Relaxed point defects in Cu11SbSn4Mg4Te20 (I-42m)

Each is one defect in a periodic cell, named by the atoms that it adds and removes. Nearby atoms may have rearranged, and its site needn't be the most stable one. Unless it was free, the lattice is the bulk crystal's, which may come from another functional.

One interstitial H atom (Cu22HMg8Sb2Sn8Te40), relaxed in r2SCAN+rVV10 with the lattice free:
81
Lattice="6.1698 6.1596 -0.0014 -3.0999 3.0878 30.6832 12.3965 -12.362 -61.3656" pbc="T T T"
Cu 12.401 -9.284 -52.222
Cu 15.489 -6.203 -52.223
Te 10.862 -10.825 -50.86
Te 13.943 -7.741 -50.865
Mg 9.309 -9.279 -42.952
Sn 12.393 -6.196 -42.966
Te 10.851 -7.735 -41.22
Te 13.935 -4.659 -41.216
Sn 9.315 -9.247 -36.754
Mg 12.412 -6.198 -36.842
Te 10.916 -7.7 -35.051
Te 13.958 -4.728 -35.053
Cu 12.097 -3.416 -33.959
Cu 9.345 -6.154 -33.718
H 13.075 -2.484 -32.872
Te 10.653 -4.523 -32.23
Te 8.19 -7.741 -32.08
Te 7.828 -4.563 -29.064
Te 10.724 -1.667 -29.049
Cu 9.296 -6.193 -27.738
Cu 12.378 -3.111 -27.734
Te 7.748 -7.726 -26.373
Te 10.848 -4.666 -26.367
Mg 6.214 -6.191 -24.623
Sn 9.299 -3.109 -24.631
Te 7.753 -4.651 -22.888
Te 10.843 -1.567 -22.887
Cu 6.203 -3.102 -21.545
Cu 9.289 -0.021 -21.544
Te 4.66 -4.639 -20.182
Te 7.747 -1.564 -20.185
Sn 6.209 -6.188 -18.451
Mg 9.294 -3.108 -18.458
Te 7.757 -4.644 -16.715
Te 10.834 -1.574 -16.715
Cu 6.205 -3.102 -15.366
Cu 9.289 -0.023 -15.37
Te 4.668 -4.65 -14.006
Te 7.742 -1.556 -14.007
Sn 3.114 -3.096 -12.286
Mg 6.197 -0.012 -12.276
Te 4.654 -1.553 -10.543
Te 7.74 1.528 -10.541
Cu 6.204 -3.096 -9.193
Cu 9.285 -0.019 -9.194
Te 4.665 -4.642 -7.838
Te 7.738 -1.55 -7.831
Mg 3.111 -3.09 -6.146
Sn 6.176 -0.037 -6.067
Te 7.729 1.584 -4.371
Te 4.598 -1.589 -4.338
Cu 3.099 -0.002 -2.95
Cu 6.192 3.061 -2.894
Te 1.406 -1.377 -1.61
Te 4.784 1.375 -1.607
Sb 3.124 3.059 -0.038
Sb 9.212 3.106 -0.011
Cu 6.156 0.01 0.073
Cu 0.097 -0.082 0.161
Te 4.722 4.687 1.644
Te 1.506 1.457 1.656
Cu 3.119 -0.025 2.976
Cu 6.179 3.054 2.966
Te 4.631 1.535 4.343
Te 7.74 4.588 4.319
Sn 0.01 -0.008 6.041
Mg 3.087 3.079 6.069
Te 1.55 1.531 7.795
Te 4.639 4.613 7.793
Mg 0.013 -0.008 12.23
Sn 3.097 3.072 12.23
Te 1.552 1.528 13.971
Te 4.643 4.616 13.969
Cu 0.005 3.079 15.314
Cu 3.091 6.16 15.315
Te -1.541 1.545 16.677
Te 1.551 4.616 16.675
Cu 0 3.075 21.487
Cu 3.093 6.161 21.494
Te 1.565 4.596 22.841
Te -1.554 1.558 22.856
